Relaxed structures: Fm-3m Au(100) on P4/nmm PrOI(001)

2 cells of Au(100) on 1 of PrOI(001), with [010] along [100]; the film is strained by −0.2% and −0.2% in the plane and +0.2% along its normal. The learned potential PET-MAD placed the film on the substrate, for up to three pairs of terminations. DFT then relaxed up to 6 Å on each side of the interface, with the rest of the substrate held and the rest of the film rigid, and the same atoms of each slab alone.

The interface (Au12I4O4Pr4), relaxed in r2SCAN+rVV10:
24
Lattice="4.1046 0 0 0 4.1046 0 0 0 43.2" pbc="T T F"
I 2.054 4.103 7.234
Pr 0.004 2.047 9.171
O 2.055 2.049 10.378
O 0.004 4.103 10.379
Pr 2.052 0 11.596
I 0 2.052 13.475
I 2.052 0 16.596
Pr 0 2.052 18.475
O 0 0 19.649
O 2.052 2.053 19.649
Pr 2.052 0 20.828
I 4.101 2.057 22.695
Au 3.955 2.239 25.848
Au 1.907 0.181 25.858
Au 3.958 0.183 27.89
Au 1.904 2.235 27.89
Au 1.903 0.183 29.942
Au 3.956 2.236 29.93
Au 3.955 0.183 31.981
Au 1.903 2.235 31.981
Au 1.895 0.173 34.055
Au 3.948 2.225 34.055
Au 3.949 0.173 36.099
Au 1.896 2.225 36.099

The strained slab of Fm-3m Au(100) alone (Au12), relaxed in r2SCAN+rVV10:
12
Lattice="4.1046 0 0 0 4.1046 0 0 0 24" pbc="T T F"
Au 1.901 0.188 6.9
Au 3.953 2.24 6.9
Au 3.951 0.188 8.938
Au 1.899 2.241 8.938
Au 1.896 0.189 10.988
Au 3.948 2.242 10.988
Au 3.946 0.189 13.034
Au 1.894 2.241 13.034
Au 1.886 0.179 15.108
Au 3.939 2.231 15.108
Au 3.94 0.179 17.152
Au 1.887 2.231 17.152
